Relaxed structures: Fm-3m NaF(100) on Fm-3m LiI(100)

9 cells of NaF(100) on 5 of LiI(100), with [01-1] along [01-3]; the film is strained by −2.1% and −2.1% in the plane and +0.9% along its normal. The learned potential PET-MAD placed the film on the substrate, for up to three pairs of terminations. DFT then relaxed up to 6 Å on each side of the interface, with the rest of the substrate held and the rest of the film rigid, and the same atoms of each slab alone.

The interface (72 F, 35 I, 35 Li and 72 Na atoms), relaxed in r2SCAN+rVV10:
214
Lattice="4.2215 8.443 0 -8.443 4.2215 0 0 0 50.4" pbc="T T F"
I -2.106 2.107 6.58
I -6.327 6.328 6.58
I -2.106 6.328 6.58
I 2.116 6.328 6.58
I -2.106 10.55 6.58
Li -8.438 4.223 6.846
Li -4.216 4.223 6.846
Li 0.005 4.223 6.846
Li -4.216 8.444 6.846
Li 0.005 8.444 6.846
Li -2.097 2.118 9.509
Li -6.319 6.339 9.509
Li -2.097 6.339 9.509
Li 2.124 6.339 9.509
Li -2.097 10.561 9.509
I -8.44 4.219 9.64
I -4.218 4.219 9.64
I 0.003 4.219 9.64
I -4.218 8.441 9.64
I 0.003 8.441 9.64
Li 0 0 12.559
I -2.111 2.111 12.559
Li -4.221 4.221 12.559
Li 0 4.221 12.559
I -6.332 6.332 12.559
I -2.111 6.332 12.559
I 2.111 6.332 12.559
Li -4.221 8.443 12.559
Li 0 8.443 12.559
I -2.111 10.554 12.559
I 0 0 15.544
Li -2.111 2.111 15.544
I -4.221 4.221 15.544
I 0 4.221 15.544
Li -6.332 6.332 15.544
Li -2.111 6.332 15.544
Li 2.111 6.332 15.544
I -4.221 8.443 15.544
I 0 8.443 15.544
Li -2.111 10.554 15.544
Li 0 0 18.529
I -2.111 2.111 18.529
Li -4.221 4.221 18.529
Li 0 4.221 18.529
I -6.332 6.332 18.529
I -2.111 6.332 18.529
I 2.111 6.332 18.529
Li -4.221 8.443 18.529
Li 0 8.443 18.529
I -2.111 10.554 18.529
I -4.232 4.199 21.429
I 0.004 4.222 21.425
I -0.003 8.432 21.428
Li -2.051 2.055 21.489
I -8.431 4.224 21.522
Li -2.177 6.365 21.492
I -4.234 8.422 21.521
Li -6.334 6.324 21.557
Li 2.214 6.343 21.556
Li -2.219 10.525 21.563
Li 0.056 4.098 24.148
Li -4.311 4.313 24.153
Li -0.019 8.436 24.16
I -2.17 2.183 24.474
I -2.075 6.227 24.476
I 2.002 6.329 24.542
I -6.34 6.324 24.607
I -2.038 10.523 24.553
Li -3.82 8.337 25.227
Li 3.736 8.484 25.242
F -3.658 8.39 27.05
F 3.569 8.416 27.062
Na -1.477 2.093 27.627
Na -2.84 6.263 27.623
Na 1.363 7.662 27.609
Na -1.459 9.131 27.608
Na -4.27 10.51 27.611
Na -4.266 3.441 27.712
Na -7.012 4.916 27.663
Na -0.055 4.909 27.718
F -0.758 7.032 27.741
Na -5.743 7.659 27.653
F 0.664 9.761 27.732
F 0.61 2.773 27.772
F -2.161 4.177 27.756
F -4.923 5.579 27.772
F 2.092 5.57 27.833
F -2.19 11.224 27.839
F -1.454 2.029 29.979
Na 0.65 2.781 30.013
F -4.264 3.461 30.041
Na -2.16 4.176 30.003
F -7.106 4.881 29.998
F -0.055 4.888 30.042
Na -4.967 5.57 30.013
Na 2.054 5.574 30.038
F -2.865 6.322 29.98
Na -0.737 7.001 29.994
F -5.654 7.69 29.995
F 1.398 7.701 29.977
F -1.495 9.092 29.978
Na 0.64 9.792 29.991
F -4.271 10.507 29.959
Na -2.152 11.218 30.042
Na -3.578 8.401 30.065
Na 3.481 8.393 30.063
Na -1.461 2.066 32.307
F 0.652 2.767 32.316
Na -4.267 3.468 32.324
F -2.16 4.175 32.316
Na -7.081 4.883 32.322
Na -0.052 4.881 32.325
F -4.972 5.582 32.315
F 2.068 5.582 32.321
Na -2.859 6.284 32.308
F -0.751 6.996 32.309
Na -5.682 7.687 32.321
Na 1.357 7.692 32.314
F -3.57 8.4 32.321
F 3.472 8.393 32.321
Na -1.455 9.1 32.315
F 0.653 9.796 32.308
Na -4.271 10.507 32.326
F -2.166 11.21 32.322
F -1.456 2.064 34.626
Na 0.655 2.768 34.626
F -4.27 3.471 34.626
Na -2.159 4.175 34.626
F -7.085 4.878 34.626
F -0.049 4.878 34.626
Na -4.974 5.582 34.626
Na 2.062 5.582 34.626
F -2.863 6.285 34.626
Na -0.752 6.989 34.626
F -5.677 7.693 34.626
F 1.358 7.693 34.626
Na -3.567 8.396 34.626
Na 3.469 8.396 34.626
F -1.456 9.1 34.626
Na 0.655 9.803 34.626
F -4.27 10.507 34.626
Na -2.159 11.211 34.626
Na -1.456 2.064 36.92
F 0.655 2.768 36.92
Na -4.27 3.471 36.92
F -2.159 4.175 36.92
Na -7.085 4.878 36.92
Na -0.049 4.878 36.92
F -4.974 5.582 36.92
F 2.062 5.582 36.92
Na -2.863 6.285 36.92
F -0.752 6.989 36.92
Na -5.677 7.693 36.92
Na 1.358 7.693 36.92
F -3.567 8.396 36.92
F 3.469 8.396 36.92
Na -1.456 9.1 36.92
F 0.655 9.803 36.92
Na -4.27 10.507 36.92
F -2.159 11.211 36.92
F -1.456 2.064 39.215
Na 0.655 2.768 39.215
F -4.27 3.471 39.215
Na -2.159 4.175 39.215
F -7.085 4.878 39.215
F -0.049 4.878 39.215
Na -4.974 5.582 39.215
Na 2.062 5.582 39.215
F -2.863 6.285 39.215
Na -0.752 6.989 39.215
F -5.677 7.693 39.215
F 1.358 7.693 39.215
Na -3.567 8.396 39.215
Na 3.469 8.396 39.215
F -1.456 9.1 39.215
Na 0.655 9.803 39.215
F -4.27 10.507 39.215
Na -2.159 11.211 39.215
Na -1.45 2.068 41.525
F 0.662 2.772 41.517
Na -4.265 3.475 41.525
F -2.153 4.179 41.517
Na -7.079 4.882 41.525
Na -0.043 4.882 41.525
F -4.967 5.586 41.517
F 2.069 5.586 41.517
Na -2.858 6.289 41.525
F -0.746 6.993 41.517
Na -5.672 7.696 41.525
Na 1.364 7.696 41.525
F -3.56 8.4 41.517
F 3.476 8.4 41.517
Na -1.45 9.104 41.525
F 0.662 9.808 41.517
Na -4.265 10.511 41.525
F -2.153 11.215 41.517
Na 0.654 2.766 43.814
Na -2.16 4.173 43.814
Na -4.974 5.58 43.814
Na 2.062 5.58 43.814
Na -0.753 6.987 43.814
Na -3.567 8.395 43.814
Na 3.469 8.395 43.814
Na 0.654 9.802 43.814
Na -2.16 11.209 43.814
F -1.456 2.063 43.854
F -4.27 3.47 43.854
F -7.084 4.877 43.854
F -0.048 4.877 43.854
F -2.863 6.285 43.854
F -5.677 7.692 43.854
F 1.359 7.692 43.854
F -1.456 9.099 43.854
F -4.27 10.506 43.854

The strained slab of Fm-3m NaF(100) alone (72 F and 72 Na atoms), relaxed in r2SCAN+rVV10:
144
Lattice="4.2215 8.443 0 -8.443 4.2215 0 0 0 30.24" pbc="T T F"
F 0.655 2.765 7.049
F -2.159 4.173 7.05
F -4.973 5.58 7.049
F 2.063 5.58 7.048
F -0.752 6.987 7.049
F -3.566 8.395 7.049
F 3.47 8.394 7.049
F 0.655 9.801 7.048
F -2.159 11.209 7.048
Na -1.455 2.061 7.064
Na -4.27 3.47 7.066
Na -7.085 4.876 7.066
Na -0.049 4.876 7.066
Na -2.863 6.284 7.064
Na -5.676 7.691 7.065
Na 1.359 7.691 7.065
Na -1.456 9.098 7.065
Na -4.27 10.505 7.065
F -1.456 2.063 9.367
Na 0.655 2.766 9.362
F -4.27 3.47 9.367
Na -2.159 4.174 9.363
F -7.084 4.877 9.367
F -0.048 4.878 9.367
Na -4.973 5.581 9.363
Na 2.063 5.581 9.362
F -2.863 6.285 9.367
Na -0.753 6.988 9.362
F -5.677 7.692 9.367
F 1.359 7.691 9.366
Na -3.567 8.395 9.365
Na 3.469 8.395 9.365
F -1.456 9.099 9.367
Na 0.655 9.802 9.361
F -4.27 10.506 9.367
Na -2.16 11.209 9.362
Na -1.456 2.064 11.674
F 0.656 2.767 11.674
Na -4.269 3.471 11.674
F -2.158 4.175 11.674
Na -7.084 4.878 11.674
Na -0.048 4.878 11.675
F -4.973 5.582 11.673
F 2.063 5.582 11.674
Na -2.862 6.285 11.673
F -0.751 6.989 11.673
Na -5.677 7.692 11.674
Na 1.359 7.692 11.673
F -3.566 8.396 11.673
F 3.47 8.396 11.674
Na -1.455 9.1 11.674
F 0.656 9.803 11.673
Na -4.269 10.507 11.674
F -2.159 11.21 11.674
F -1.454 2.064 13.98
Na 0.656 2.768 13.98
F -4.269 3.471 13.98
Na -2.158 4.175 13.98
F -7.083 4.879 13.98
F -0.047 4.879 13.98
Na -4.972 5.582 13.98
Na 2.064 5.582 13.98
F -2.862 6.286 13.98
Na -0.751 6.989 13.98
F -5.676 7.693 13.98
F 1.36 7.693 13.98
Na -3.565 8.396 13.98
Na 3.471 8.396 13.98
F -1.454 9.1 13.98
Na 0.656 9.804 13.98
F -4.269 10.507 13.98
Na -2.158 11.211 13.98
Na -1.454 2.064 16.275
F 0.656 2.768 16.275
Na -4.269 3.471 16.275
F -2.158 4.175 16.275
Na -7.083 4.879 16.275
Na -0.047 4.879 16.275
F -4.972 5.582 16.275
F 2.064 5.582 16.275
Na -2.862 6.286 16.275
F -0.751 6.989 16.275
Na -5.676 7.693 16.275
Na 1.36 7.693 16.275
F -3.565 8.396 16.275
F 3.471 8.396 16.275
Na -1.454 9.1 16.275
F 0.656 9.804 16.275
Na -4.269 10.507 16.275
F -2.158 11.211 16.275
F -1.454 2.064 18.569
Na 0.656 2.768 18.569
F -4.269 3.471 18.569
Na -2.158 4.175 18.569
F -7.083 4.879 18.569
F -0.047 4.879 18.569
Na -4.972 5.582 18.569
Na 2.064 5.582 18.569
F -2.862 6.286 18.569
Na -0.751 6.989 18.569
F -5.676 7.693 18.569
F 1.36 7.693 18.569
Na -3.565 8.396 18.569
Na 3.471 8.396 18.569
F -1.454 9.1 18.569
Na 0.656 9.804 18.569
F -4.269 10.507 18.569
Na -2.158 11.211 18.569
Na -1.449 2.068 20.88
F 0.663 2.772 20.872
Na -4.263 3.475 20.88
F -2.151 4.179 20.872
Na -7.078 4.882 20.88
Na -0.042 4.882 20.88
F -4.965 5.586 20.872
F 2.07 5.586 20.872
Na -2.856 6.289 20.88
F -0.744 6.993 20.872
Na -5.67 7.697 20.88
Na 1.365 7.696 20.88
F -3.558 8.401 20.872
F 3.478 8.401 20.872
Na -1.449 9.104 20.88
F 0.663 9.808 20.872
Na -4.263 10.511 20.88
F -2.151 11.215 20.872
F -1.454 2.063 23.208
Na 0.656 2.766 23.169
F -4.268 3.47 23.208
Na -2.158 4.173 23.169
F -7.083 4.878 23.208
F -0.047 4.878 23.208
Na -4.973 5.58 23.169
Na 2.063 5.58 23.169
F -2.861 6.285 23.208
Na -0.751 6.988 23.169
F -5.676 7.692 23.208
F 1.36 7.692 23.208
Na -3.565 8.395 23.169
Na 3.47 8.395 23.169
F -1.454 9.099 23.208
Na 0.656 9.802 23.169
F -4.268 10.506 23.208
Na -2.158 11.209 23.169
